Relaxed point defects in Fe2Si3 (P-3m1)

Each is one defect in a periodic cell, named by the atoms that it adds and removes. Nearby atoms may have rearranged, and its site needn't be the most stable one. Unless it was free, the lattice is the bulk crystal's, which may come from another functional.

Ga in place of one Fe atom (Fe27GaSi42), relaxed in r2SCAN:
70
Lattice="3.807 0 -9.2681 7.6139 6.5939 0 1.9035 -9.8908 0" pbc="T T T"
Si 5.724 -3.304 -9.26
Si 9.524 -3.282 -9.261
Si 7.603 -0.001 -9.26
Si 9.521 3.297 -9.22
Fe 7.628 -4.398 -8.559
Fe 11.444 -4.396 -8.562
Fe 5.703 -1.106 -8.558
Fe 9.517 -1.088 -8.563
Fe 7.604 2.218 -8.556
Fe 11.418 2.182 -8.559
Ga 5.713 -7.69 -8.516
Si 9.526 -5.498 -7.611
Si 5.719 -5.223 -7.557
Si 11.19 -2.331 -7.563
Si 3.804 -2.198 -7.61
Si 7.613 -2.197 -7.612
Si 5.943 0.961 -7.556
Si 9.525 1.11 -7.614
Si 3.771 -4.377 -6.271
Si 7.671 -4.376 -6.276
Si 5.702 -1.148 -6.272
Si 9.481 -1.062 -6.29
Si 7.652 2.226 -6.274
Si 9.529 5.453 -6.272
Si 5.712 -7.686 -6.164
Fe 11.43 -2.196 -5.362
Fe 5.72 -5.49 -5.345
Fe 3.809 -2.198 -5.324
Fe 7.612 -2.197 -5.346
Fe 5.705 1.101 -5.346
Fe 9.522 1.109 -5.341
Fe 7.623 4.393 -5.329
Si 3.812 -6.589 -4.623
Si 5.712 -3.296 -4.623
Si 9.525 -3.294 -4.622
Si 3.811 0.002 -4.623
Si 7.615 0 -4.623
Si 5.715 3.298 -4.615
Si 9.521 3.302 -4.602
Fe 9.522 -1.1 -3.959
Fe 5.702 -7.691 -3.88
Fe 3.805 -4.396 -3.909
Fe 7.622 -4.382 -3.924
Fe 1.907 -1.085 -3.909
Fe 5.722 -1.101 -3.91
Fe 7.622 2.186 -3.923
Si 3.815 -8.794 -2.966
Si 5.72 -5.485 -2.986
Si 3.811 -2.195 -2.976
Si 7.612 -2.196 -2.968
Si 5.701 1.102 -2.985
Si 9.524 1.106 -2.968
Si 7.622 4.388 -2.988
Si 9.523 -1.096 -1.752
Si 3.82 -4.373 -1.653
Si 7.638 -4.399 -1.668
Si 1.92 -1.111 -1.653
Si 5.694 -1.101 -1.654
Si 7.602 2.184 -1.668
Si 3.805 2.219 -1.648
Fe 5.77 -5.442 -0.728
Fe 3.81 -2.195 -0.704
Fe 5.646 1.124 -0.725
Fe 7.631 4.323 -0.733
Fe 1.907 -5.587 -0.628
Fe 7.702 -2.149 -0.627
Fe 1.821 1.148 -0.62
Si 3.921 -6.522 -0.226
Si 7.503 0.063 -0.226
Si 7.621 6.462 -0.225

Ga in place of one Si atom (Fe28GaSi41, net moment 0.5 μB), relaxed in r2SCAN:
70
Lattice="3.807 0 -9.2681 7.6139 6.5939 0 1.9035 -9.8908 0" pbc="T T T"
Si 5.714 -3.292 -9.265
Si 9.518 -3.295 -9.264
Si 7.62 0.001 -9.264
Si 9.521 3.299 -9.266
Fe 5.715 -7.692 -8.659
Fe 7.617 -4.394 -8.565
Fe 11.423 -4.394 -8.565
Fe 5.713 -1.097 -8.564
Fe 9.521 -1.097 -8.565
Fe 7.617 2.199 -8.565
Fe 11.425 2.201 -8.565
Si 5.714 -5.453 -7.612
Si 9.518 -5.498 -7.607
Si 3.807 -2.192 -7.606
Si 7.617 -2.196 -7.606
Si 11.39 -2.217 -7.612
Si 5.749 1.08 -7.611
Si 9.526 1.101 -7.607
Ga 5.713 -7.69 -6.328
Si 3.806 -4.38 -6.292
Si 7.626 -4.385 -6.292
Si 5.718 -1.108 -6.291
Si 9.511 -1.093 -6.294
Si 7.632 2.197 -6.292
Si 9.512 5.486 -6.292
Fe 5.715 -5.442 -5.312
Fe 3.806 -2.186 -5.332
Fe 7.618 -2.195 -5.332
Fe 11.381 -2.221 -5.313
Fe 5.756 1.076 -5.312
Fe 9.532 1.1 -5.334
Fe 7.612 4.389 -5.334
Si 3.815 -6.592 -4.605
Si 5.712 -3.281 -4.628
Si 9.511 -3.305 -4.63
Si 3.809 0.005 -4.601
Si 7.63 -0.002 -4.63
Si 5.711 3.296 -4.602
Si 9.521 3.298 -4.639
Fe 5.714 -7.69 -3.919
Fe 3.808 -4.389 -3.927
Fe 7.622 -4.395 -3.926
Fe 1.905 -1.105 -3.928
Fe 5.71 -1.1 -3.925
Fe 9.519 -1.094 -3.929
Fe 7.622 2.201 -3.928
Si 3.814 -8.798 -2.967
Si 5.713 -5.49 -2.962
Si 3.808 -2.197 -2.968
Si 7.611 -2.2 -2.974
Si 5.717 1.101 -2.962
Si 9.521 1.11 -2.975
Si 7.619 4.395 -2.97
Si 3.81 -4.388 -1.658
Si 7.621 -4.394 -1.658
Si 1.908 -1.103 -1.658
Si 5.711 -1.099 -1.657
Si 9.519 -1.093 -1.684
Si 3.812 2.201 -1.656
Si 7.62 2.202 -1.658
Fe 1.909 -5.484 -0.706
Fe 5.717 -5.489 -0.699
Fe 3.81 -2.195 -0.696
Fe 7.61 -2.199 -0.706
Fe 1.912 1.095 -0.705
Fe 5.713 1.103 -0.699
Fe 7.617 4.394 -0.699
Si 3.823 -6.586 -0.025
Si 7.608 0.009 -0.023
Si 7.616 6.581 -0.023

As in place of one Fe atom (AsFe27Si42), relaxed in r2SCAN:
70
Lattice="3.807 0 -9.2681 7.6139 6.5939 0 1.9035 -9.8908 0" pbc="T T T"
Si 9.518 3.295 -9.226
Fe 7.631 -4.387 -8.565
Fe 11.437 -4.403 -8.562
Fe 5.706 -1.121 -8.562
Fe 9.501 -1.09 -8.571
Fe 7.609 2.213 -8.556
Fe 11.414 2.189 -8.56
As 5.709 -7.691 -8.53
Si 9.517 -5.505 -7.612
Si 11.116 -2.372 -7.552
Si 3.799 -2.193 -7.611
Si 7.609 -2.2 -7.616
Si 9.53 1.108 -7.618
Si 5.72 -5.141 -7.545
Si 6.009 0.916 -7.542
Si 3.755 -4.376 -6.267
Si 7.685 -4.373 -6.274
Si 5.693 -1.168 -6.269
Si 9.464 -1.051 -6.296
Si 7.658 2.233 -6.27
Si 9.529 5.438 -6.267
Si 5.706 -7.689 -6.143
Fe 5.72 -5.5 -5.364
Fe 7.608 -2.199 -5.351
Fe 11.432 -2.197 -5.383
Fe 5.693 1.104 -5.364
Fe 3.805 -2.203 -5.322
Fe 9.518 1.108 -5.347
Fe 7.621 4.391 -5.328
Si 3.809 -6.591 -4.635
Si 5.708 -3.3 -4.617
Si 9.522 -3.297 -4.629
Si 3.808 -0.001 -4.622
Si 7.61 -0.001 -4.631
Si 5.711 3.295 -4.609
Si 9.518 3.3 -4.592
Fe 9.524 -1.104 -3.978
Fe 5.692 -7.694 -3.865
Fe 3.802 -4.405 -3.905
Fe 7.616 -4.381 -3.921
Fe 1.902 -1.079 -3.904
Fe 5.723 -1.099 -3.907
Fe 7.618 2.178 -3.92
Si 3.813 -8.797 -2.965
Si 5.72 -5.488 -2.992
Si 3.809 -2.196 -2.983
Si 7.606 -2.198 -2.969
Si 5.693 1.104 -2.993
Si 9.522 1.105 -2.967
Si 7.617 4.383 -2.994
Si 9.519 -1.099 -1.795
Si 3.819 -4.377 -1.655
Si 7.643 -4.399 -1.67
Si 1.915 -1.114 -1.654
Si 5.689 -1.1 -1.657
Si 7.594 2.171 -1.669
Si 3.791 2.223 -1.643
Fe 5.783 -5.428 -0.735
Fe 3.807 -2.197 -0.717
Fe 5.622 1.127 -0.734
Fe 7.633 4.301 -0.745
Fe 1.905 -5.641 -0.594
Fe 7.742 -2.124 -0.597
Fe 1.769 1.172 -0.58
Si 3.956 -6.5 -0.203
Si 7.461 0.084 -0.206
Si 7.616 6.415 -0.205
Si 1.918 -3.321 -0.029
Si 5.725 -3.272 -0.029
Si 3.777 0.001 -0.025

As in place of one Si atom (AsFe28Si41), relaxed in r2SCAN:
70
Lattice="3.807 0 -9.2681 7.6139 6.5939 0 1.9035 -9.8908 0" pbc="T T T"
Fe 5.714 -7.69 -8.578
Fe 7.622 -4.39 -8.568
Fe 11.421 -4.4 -8.565
Fe 5.714 -1.104 -8.568
Fe 9.514 -1.095 -8.567
Fe 7.623 2.199 -8.566
Fe 11.422 2.205 -8.566
Si 9.521 -5.496 -7.607
Si 5.715 -5.401 -7.633
Si 3.808 -2.197 -7.608
Si 7.617 -2.196 -7.61
Si 11.344 -2.242 -7.633
Si 5.794 1.054 -7.633
Si 9.52 1.103 -7.608
As 5.715 -7.69 -6.313
Si 3.803 -4.395 -6.29
Si 7.627 -4.393 -6.291
Si 5.709 -1.105 -6.291
Si 9.517 -1.088 -6.292
Si 7.62 2.208 -6.289
Si 9.527 5.49 -6.289
Fe 5.715 -5.522 -5.34
Fe 3.813 -2.198 -5.336
Fe 7.618 -2.196 -5.342
Fe 11.451 -2.18 -5.341
Fe 5.688 1.116 -5.341
Fe 9.518 1.101 -5.337
Fe 7.618 4.401 -5.336
Si 9.525 -3.292 -4.652
Si 7.612 0.004 -4.651
Si 5.715 -3.3 -4.65
Si 9.521 3.299 -4.637
Si 3.785 -6.577 -4.536
Si 3.81 -0.028 -4.533
Si 5.74 3.314 -4.533
Fe 5.714 -7.691 -3.912
Fe 3.816 -4.387 -3.931
Fe 7.613 -4.387 -3.931
Fe 1.898 -1.098 -3.931
Fe 5.722 -1.096 -3.931
Fe 9.517 -1.105 -3.934
Fe 7.621 2.192 -3.93
Si 3.8 -8.797 -2.972
Si 5.714 -5.481 -2.968
Si 3.811 -2.197 -2.972
Si 7.616 -2.197 -2.976
Si 5.725 1.094 -2.968
Si 9.519 1.102 -2.975
Si 7.618 4.399 -2.971
Si 3.806 -4.394 -1.66
Si 7.62 -4.387 -1.659
Si 1.907 -1.095 -1.66
Si 5.72 -1.102 -1.66
Si 9.517 -1.096 -1.666
Si 3.809 2.199 -1.654
Si 7.622 2.2 -1.659
Fe 1.908 -5.495 -0.708
Fe 5.713 -5.491 -0.7
Fe 3.811 -2.195 -0.705
Fe 7.62 -2.195 -0.704
Fe 1.903 1.101 -0.706
Fe 5.719 1.099 -0.7
Fe 7.616 4.4 -0.702
Si 3.812 -6.592 -0.012
Si 1.908 -3.296 -0.014
Si 5.714 -3.293 -0.012
Si 0.002 0.001 -0.005
Si 3.809 0.002 -0.017
Si 7.618 0.002 -0.007
Si 5.714 3.298 -0.01

Al in place of one Fe atom (AlFe27Si42), relaxed in r2SCAN:
70
Lattice="3.807 0 -9.2681 7.6139 6.5939 0 1.9035 -9.8908 0" pbc="T T T"
Si 5.721 -3.304 -9.244
Si 9.519 -3.285 -9.243
Si 7.6 -0.004 -9.244
Si 9.518 3.296 -9.216
Al 5.711 -7.692 -8.585
Fe 7.624 -4.4 -8.558
Fe 11.443 -4.397 -8.56
Fe 5.7 -1.107 -8.557
Fe 9.514 -1.089 -8.561
Fe 7.6 2.216 -8.558
Fe 11.414 2.18 -8.559
Si 9.524 -5.5 -7.611
Si 5.715 -5.254 -7.558
Si 11.211 -2.319 -7.563
Si 3.801 -2.202 -7.609
Si 7.61 -2.199 -7.61
Si 5.914 0.975 -7.557
Si 9.519 1.11 -7.614
Si 3.772 -4.38 -6.272
Si 7.663 -4.379 -6.276
Si 5.701 -1.145 -6.272
Si 9.48 -1.068 -6.289
Si 7.645 2.22 -6.275
Si 9.523 5.454 -6.272
Si 5.709 -7.688 -6.192
Fe 11.425 -2.2 -5.357
Fe 5.716 -5.491 -5.341
Fe 3.806 -2.2 -5.325
Fe 7.609 -2.198 -5.346
Fe 5.703 1.099 -5.342
Fe 9.519 1.106 -5.343
Fe 7.619 4.392 -5.331
Si 3.807 -6.59 -4.62
Si 5.708 -3.299 -4.625
Si 9.521 -3.297 -4.624
Si 3.808 -0.001 -4.622
Si 7.612 -0.002 -4.625
Si 5.712 3.296 -4.615
Si 9.517 3.3 -4.607
Fe 9.518 -1.102 -3.957
Fe 5.698 -7.692 -3.894
Fe 3.801 -4.398 -3.909
Fe 7.619 -4.384 -3.924
Fe 1.904 -1.09 -3.909
Fe 5.718 -1.103 -3.909
Fe 7.619 2.185 -3.923
Si 3.812 -8.799 -2.968
Si 5.717 -5.485 -2.987
Si 3.807 -2.197 -2.976
Si 7.605 -2.2 -2.969
Si 5.698 1.099 -2.987
Si 9.52 1.107 -2.969
Si 7.619 4.386 -2.988
Si 9.517 -1.099 -1.763
Si 3.816 -4.373 -1.653
Si 7.635 -4.403 -1.668
Si 1.918 -1.117 -1.652
Si 5.687 -1.103 -1.654
Si 3.804 2.218 -1.655
Si 7.596 2.184 -1.668
Fe 5.767 -5.443 -0.729
Fe 3.807 -2.197 -0.702
Fe 5.641 1.121 -0.727
Fe 7.629 4.323 -0.732
Fe 1.903 -5.588 -0.623
Fe 7.696 -2.152 -0.623
Fe 1.821 1.146 -0.618
Si 3.92 -6.522 -0.236
Si 7.497 0.062 -0.236
Si 7.618 6.46 -0.234

Al in place of one Si atom (AlFe28Si41), relaxed in r2SCAN:
70
Lattice="3.807 0 -9.2681 7.6139 6.5939 0 1.9035 -9.8908 0" pbc="T T T"
Si 7.618 -6.593 -9.264
Si 11.419 0.003 -9.265
Si 11.419 6.589 -9.265
Fe 5.71 -7.693 -8.649
Fe 7.613 -4.395 -8.568
Fe 11.418 -4.397 -8.569
Fe 5.711 -1.101 -8.568
Fe 9.516 -1.1 -8.569
Fe 7.616 2.196 -8.568
Fe 11.422 2.202 -8.569
Si 5.709 -5.491 -7.61
Si 9.512 -5.5 -7.605
Si 3.804 -2.192 -7.605
Si 7.613 -2.199 -7.605
Si 11.417 -2.201 -7.611
Si 5.713 1.096 -7.61
Si 9.525 1.097 -7.605
Al 5.71 -7.692 -6.307
Si 3.81 -4.384 -6.296
Si 7.615 -4.391 -6.295
Si 5.714 -1.101 -6.295
Si 9.515 -1.1 -6.296
Si 7.623 2.191 -6.295
Si 9.508 5.492 -6.296
Fe 5.711 -5.435 -5.318
Fe 3.802 -2.188 -5.332
Fe 7.614 -2.198 -5.33
Fe 11.37 -2.228 -5.319
Fe 5.762 1.069 -5.318
Fe 9.529 1.1 -5.333
Fe 7.609 4.387 -5.332
Si 3.826 -6.604 -4.655
Si 7.595 -6.605 -4.654
Si 3.806 0.022 -4.654
Si 5.709 -3.283 -4.619
Si 9.506 -3.306 -4.619
Si 7.627 -0.005 -4.62
Si 9.517 3.296 -4.639
Fe 5.711 -7.693 -3.901
Fe 3.801 -4.395 -3.93
Fe 7.62 -4.399 -3.928
Fe 1.906 -1.107 -3.93
Fe 5.704 -1.103 -3.928
Fe 9.515 -1.092 -3.931
Fe 7.616 2.204 -3.93
Si 3.813 -8.794 -2.972
Si 5.709 -5.499 -2.967
Si 3.805 -2.201 -2.97
Si 7.61 -2.2 -2.974
Si 5.708 1.101 -2.967
Si 9.515 1.105 -2.975
Si 7.616 4.395 -2.97
Si 3.809 -4.393 -1.661
Si 7.613 -4.398 -1.66
Si 1.904 -1.101 -1.661
Si 5.708 -1.098 -1.66
Si 9.519 -1.098 -1.678
Si 3.81 2.198 -1.652
Si 7.615 2.201 -1.661
Fe 1.905 -5.482 -0.709
Fe 5.71 -5.494 -0.696
Fe 3.807 -2.197 -0.698
Fe 7.604 -2.203 -0.71
Fe 1.912 1.091 -0.706
Fe 5.715 1.099 -0.697
Fe 7.613 4.397 -0.699
Si 1.903 -3.295 -0.001
Si 5.709 -3.297 -0.001
Si 3.809 -0.001 0
Si 5.71 3.297 -0.001

Cu in place of one Fe atom (CuFe27Si42), relaxed in r2SCAN:
70
Lattice="3.807 0 -9.2681 7.6139 6.5939 0 1.9035 -9.8908 0" pbc="T T T"
Si 5.72 -3.298 -9.248
Si 9.521 -3.287 -9.246
Si 7.611 -0.002 -9.248
Si 9.521 3.298 -9.229
Fe 7.619 -4.403 -8.56
Fe 11.441 -4.389 -8.562
Fe 5.703 -1.095 -8.559
Fe 9.527 -1.092 -8.561
Fe 7.602 2.212 -8.56
Fe 11.423 2.182 -8.561
Cu 5.714 -7.689 -8.508
Si 9.524 -5.495 -7.61
Si 5.716 -5.35 -7.583
Si 11.303 -2.267 -7.586
Si 3.808 -2.198 -7.609
Si 7.614 -2.197 -7.61
Si 5.833 1.028 -7.583
Si 9.521 1.105 -7.611
Si 3.792 -4.384 -6.282
Si 7.644 -4.384 -6.284
Si 5.709 -1.121 -6.282
Si 9.501 -1.082 -6.289
Si 7.635 2.212 -6.284
Si 9.523 5.474 -6.282
Si 5.714 -7.689 -6.221
Fe 11.433 -2.194 -5.352
Fe 5.717 -5.496 -5.34
Fe 3.811 -2.195 -5.328
Fe 7.613 -2.197 -5.341
Fe 5.706 1.103 -5.341
Fe 9.523 1.106 -5.338
Fe 7.619 4.395 -5.331
Si 3.81 -6.591 -4.616
Si 5.713 -3.297 -4.632
Si 9.524 -3.293 -4.625
Si 3.811 0.002 -4.621
Si 7.617 0 -4.624
Si 5.714 3.298 -4.621
Si 9.521 3.3 -4.615
Fe 5.707 -7.69 -3.903
Fe 3.808 -4.393 -3.921
Fe 7.62 -4.387 -3.929
Fe 1.906 -1.092 -3.92
Fe 5.719 -1.1 -3.92
Fe 9.521 -1.1 -3.945
Fe 7.62 2.191 -3.929
Si 3.808 -8.791 -2.969
Si 5.718 -5.487 -2.978
Si 3.81 -2.196 -2.971
Si 7.62 -2.193 -2.969
Si 5.706 1.101 -2.978
Si 9.522 1.098 -2.969
Si 7.621 4.391 -2.979
Si 3.815 -4.385 -1.655
Si 7.635 -4.393 -1.664
Si 1.911 -1.103 -1.654
Si 5.707 -1.098 -1.654
Si 9.522 -1.097 -1.69
Si 3.802 2.213 -1.653
Si 7.609 2.185 -1.664
Fe 1.907 -5.54 -0.667
Fe 5.752 -5.459 -0.715
Fe 3.81 -2.195 -0.699
Fe 7.66 -2.172 -0.665
Fe 1.863 1.125 -0.663
Fe 5.67 1.116 -0.713
Fe 7.625 4.349 -0.718
Si 3.869 -6.554 -0.165
Si 7.558 0.033 -0.163
Si 7.619 6.526 -0.162

Cu in place of one Si atom (CuFe28Si41, net moment 5.7 μB), relaxed in r2SCAN:
70
Lattice="3.807 0 -9.2681 7.6139 6.5939 0 1.9035 -9.8908 0" pbc="T T T"
Si 9.521 3.299 -9.253
Si 5.716 -3.29 -9.238
Si 9.516 -3.294 -9.239
Si 7.62 -0.002 -9.243
Fe 5.714 -7.691 -8.664
Fe 7.615 -4.4 -8.559
Fe 11.43 -4.389 -8.562
Fe 5.709 -1.093 -8.559
Fe 9.527 -1.096 -8.559
Fe 7.61 2.202 -8.563
Fe 11.427 2.193 -8.563
Si 5.714 -5.488 -7.59
Si 9.52 -5.497 -7.607
Si 3.807 -2.193 -7.607
Si 7.617 -2.195 -7.603
Si 11.422 -2.198 -7.591
Si 5.716 1.099 -7.589
Si 9.525 1.101 -7.607
Cu 5.713 -7.689 -6.354
Si 3.802 -4.377 -6.291
Si 7.629 -4.382 -6.29
Si 5.719 -1.11 -6.289
Si 9.508 -1.093 -6.29
Si 7.635 2.196 -6.292
Si 9.51 5.485 -6.29
Fe 5.715 -5.448 -5.294
Fe 3.807 -2.188 -5.336
Fe 7.618 -2.195 -5.33
Fe 11.388 -2.216 -5.296
Fe 5.749 1.078 -5.296
Fe 9.53 1.1 -5.337
Fe 7.613 4.391 -5.338
Si 3.822 -6.597 -4.656
Si 7.606 -6.6 -4.664
Si 3.808 0.016 -4.658
Si 5.712 -3.281 -4.62
Si 9.513 -3.304 -4.616
Si 7.628 -0.002 -4.619
Si 9.521 3.298 -4.626
Fe 5.714 -7.69 -3.916
Fe 3.806 -4.39 -3.926
Fe 7.626 -4.396 -3.927
Fe 1.908 -1.107 -3.925
Fe 5.707 -1.103 -3.922
Fe 9.515 -1.091 -3.925
Fe 7.621 2.203 -3.929
Si 3.817 -8.799 -2.96
Si 5.714 -5.492 -2.956
Si 3.806 -2.198 -2.967
Si 7.608 -2.201 -2.971
Si 5.713 1.101 -2.957
Si 9.523 1.113 -2.975
Si 7.621 4.392 -2.972
Si 3.814 -4.384 -1.655
Si 7.625 -4.397 -1.658
Si 1.909 -1.108 -1.655
Si 5.705 -1.098 -1.653
Si 9.52 -1.095 -1.686
Si 3.812 2.205 -1.656
Si 7.617 2.199 -1.66
Fe 1.909 -5.48 -0.703
Fe 5.727 -5.482 -0.697
Fe 3.81 -2.196 -0.69
Fe 7.606 -2.202 -0.704
Fe 1.916 1.093 -0.701
Fe 5.704 1.106 -0.697
Fe 7.619 4.383 -0.701
Si 3.83 -6.58 -0.069
Si 7.6 0.012 -0.065
Si 7.616 6.573 -0.065

Sb in place of one Fe atom (Fe27SbSi42), relaxed in r2SCAN:
70
Lattice="3.807 0 -9.2681 7.6139 6.5939 0 1.9035 -9.8908 0" pbc="T T T"
Si 9.522 3.298 -9.208
Fe 7.637 -4.387 -8.566
Fe 11.446 -4.4 -8.563
Fe 5.706 -1.121 -8.565
Fe 9.506 -1.085 -8.572
Fe 7.613 2.219 -8.552
Fe 11.416 2.189 -8.562
Sb 5.71 -7.69 -8.437
Si 9.523 -5.503 -7.614
Si 3.801 -2.193 -7.615
Si 7.612 -2.197 -7.621
Si 9.534 1.112 -7.619
Si 5.723 -5.062 -7.528
Si 11.051 -2.409 -7.535
Si 6.078 0.879 -7.525
Si 3.748 -4.373 -6.264
Si 7.702 -4.37 -6.271
Si 5.691 -1.178 -6.267
Si 9.459 -1.037 -6.292
Si 7.668 2.244 -6.264
Si 9.539 5.431 -6.263
Si 5.71 -7.685 -6.006
Fe 7.611 -2.196 -5.357
Fe 11.422 -2.202 -5.361
Fe 5.723 -5.482 -5.343
Fe 3.808 -2.203 -5.324
Fe 5.708 1.096 -5.343
Fe 9.521 1.112 -5.347
Fe 7.627 4.394 -5.33
Si 3.812 -6.587 -4.616
Si 5.713 -3.293 -4.609
Si 9.522 -3.296 -4.615
Si 3.811 -0.002 -4.616
Si 7.616 -0.001 -4.618
Si 5.718 3.298 -4.605
Si 9.522 3.302 -4.59
Fe 9.521 -1.1 -3.977
Fe 3.805 -4.398 -3.905
Fe 7.624 -4.379 -3.924
Fe 1.907 -1.084 -3.904
Fe 5.725 -1.102 -3.907
Fe 7.624 2.184 -3.922
Fe 5.699 -7.692 -3.819
Si 3.82 -8.802 -2.962
Si 5.721 -5.482 -2.985
Si 3.812 -2.195 -2.987
Si 7.603 -2.201 -2.979
Si 5.705 1.101 -2.986
Si 9.526 1.115 -2.976
Si 7.621 4.387 -2.999
Si 9.52 -1.095 -1.808
Si 3.824 -4.36 -1.661
Si 7.634 -4.407 -1.679
Si 1.93 -1.126 -1.66
Si 5.677 -1.105 -1.663
Si 7.597 2.19 -1.678
Si 3.809 2.219 -1.626
Fe 7.632 4.301 -0.75
Fe 5.79 -5.426 -0.733
Fe 3.81 -2.195 -0.716
Fe 5.63 1.132 -0.731
Fe 1.908 -5.599 -0.62
Fe 7.71 -2.142 -0.623
Fe 1.804 1.154 -0.598
Si 3.965 -6.492 -0.281
Si 7.46 0.088 -0.295
Si 7.619 6.409 -0.292
Si 1.92 -3.305 -0.034
Si 5.717 -3.276 -0.032
Si 3.792 -0.004 -0.028

Sb in place of one Si atom (Fe28SbSi41), relaxed in r2SCAN:
70
Lattice="3.807 0 -9.2681 7.6139 6.5939 0 1.9035 -9.8908 0" pbc="T T T"
Fe 5.713 -7.69 -8.714
Fe 7.621 -4.388 -8.567
Fe 11.415 -4.402 -8.564
Fe 5.715 -1.105 -8.567
Fe 9.514 -1.097 -8.568
Fe 7.628 2.195 -8.561
Fe 11.423 2.212 -8.565
Si 9.513 -5.503 -7.604
Si 5.714 -5.328 -7.644
Si 11.282 -2.279 -7.645
Si 3.805 -2.186 -7.605
Si 7.616 -2.196 -7.609
Si 5.858 1.016 -7.642
Si 9.532 1.101 -7.606
Sb 5.715 -7.69 -6.353
Si 3.798 -4.374 -6.286
Si 7.637 -4.382 -6.287
Si 5.714 -1.119 -6.287
Si 9.503 -1.086 -6.292
Si 7.642 2.202 -6.284
Si 9.511 5.476 -6.285
Fe 5.716 -5.443 -5.322
Fe 3.805 -2.183 -5.331
Fe 7.617 -2.196 -5.337
Fe 11.383 -2.22 -5.325
Fe 5.755 1.077 -5.322
Fe 9.535 1.101 -5.334
Fe 7.61 4.386 -5.332
Si 5.713 -3.279 -4.636
Si 9.509 -3.307 -4.643
Si 7.631 -0.002 -4.641
Si 9.521 3.298 -4.64
Si 3.798 -6.58 -4.51
Si 3.808 -0.016 -4.506
Si 5.73 3.306 -4.504
Fe 5.716 -7.69 -3.872
Fe 3.811 -4.379 -3.924
Fe 7.62 -4.389 -3.922
Fe 1.896 -1.109 -3.925
Fe 5.718 -1.101 -3.922
Fe 9.513 -1.1 -3.933
Fe 7.628 2.196 -3.924
Si 3.809 -8.803 -2.97
Si 5.713 -5.481 -2.959
Si 3.809 -2.199 -2.966
Si 7.608 -2.202 -2.979
Si 5.725 1.096 -2.959
Si 9.519 1.114 -2.979
Si 7.62 4.398 -2.967
Si 3.806 -4.391 -1.659
Si 7.618 -4.39 -1.657
Si 1.907 -1.099 -1.658
Si 5.717 -1.102 -1.659
Si 9.517 -1.095 -1.705
Si 7.624 2.204 -1.657
Si 3.811 2.198 -1.637
Fe 1.909 -5.477 -0.72
Fe 5.712 -5.492 -0.695
Fe 3.81 -2.194 -0.7
Fe 7.604 -2.203 -0.718
Fe 1.915 1.09 -0.715
Fe 5.725 1.1 -0.696
Fe 7.613 4.402 -0.699
Si 3.82 -6.59 -0.022
Si 1.907 -3.288 -0.031
Si 5.708 -3.297 -0.027
Si 3.817 0 -0.033
Si 7.612 0.009 -0.016
Si 5.713 3.298 -0.016
Si 7.613 6.585 -0.015

In in place of one Fe atom (Fe27InSi42), relaxed in r2SCAN:
70
Lattice="3.807 0 -9.2681 7.6139 6.5939 0 1.9035 -9.8908 0" pbc="T T T"
Si 9.522 3.298 -9.21
Fe 7.626 -4.399 -8.564
Fe 11.447 -4.393 -8.565
Fe 5.701 -1.105 -8.564
Fe 9.52 -1.088 -8.567
Fe 7.605 2.217 -8.554
Fe 11.42 2.183 -8.564
In 5.708 -7.691 -8.403
Si 9.525 -5.5 -7.615
Si 3.802 -2.196 -7.617
Si 7.612 -2.196 -7.619
Si 9.53 1.111 -7.618
Si 5.72 -5.115 -7.539
Si 11.094 -2.386 -7.544
Si 6.033 0.908 -7.536
Si 3.758 -4.373 -6.268
Si 7.688 -4.372 -6.275
Si 5.696 -1.164 -6.27
Si 9.468 -1.048 -6.288
Si 7.662 2.236 -6.268
Si 9.534 5.438 -6.268
Si 5.715 -7.685 -6.014
Fe 7.612 -2.196 -5.354
Fe 5.72 -5.475 -5.328
Fe 3.808 -2.199 -5.328
Fe 11.417 -2.205 -5.344
Fe 5.718 1.091 -5.328
Fe 9.524 1.111 -5.343
Fe 7.625 4.394 -5.333
Si 3.812 -6.588 -4.603
Si 5.714 -3.29 -4.614
Si 9.52 -3.297 -4.611
Si 3.811 0.001 -4.612
Si 7.619 -0.003 -4.611
Si 5.717 3.298 -4.607
Si 9.522 3.301 -4.597
Fe 9.519 -1.098 -3.965
Fe 3.806 -4.393 -3.912
Fe 7.625 -4.383 -3.929
Fe 1.908 -1.092 -3.911
Fe 5.72 -1.104 -3.911
Fe 7.624 2.189 -3.927
Fe 5.704 -7.69 -3.829
Si 3.816 -8.801 -2.963
Si 5.719 -5.481 -2.979
Si 3.81 -2.196 -2.982
Si 7.607 -2.2 -2.981
Si 5.708 1.099 -2.979
Si 9.524 1.112 -2.978
Si 7.622 4.389 -2.994
Si 9.52 -1.095 -1.771
Si 3.82 -4.361 -1.661
Si 7.629 -4.407 -1.679
Si 1.929 -1.123 -1.661
Si 5.681 -1.107 -1.662
Si 7.601 2.196 -1.678
Si 3.816 2.215 -1.629
Fe 1.907 -5.557 -0.656
Fe 5.777 -5.437 -0.726
Fe 3.809 -2.195 -0.707
Fe 7.673 -2.165 -0.658
Fe 5.646 1.128 -0.723
Fe 7.627 4.318 -0.742
Fe 1.842 1.133 -0.638
Si 3.933 -6.513 -0.3
Si 7.493 0.068 -0.313
Si 7.619 6.448 -0.309
Si 1.917 -3.292 -0.01
Si 5.706 -3.285 -0.007
Si 3.805 -0.008 -0.006
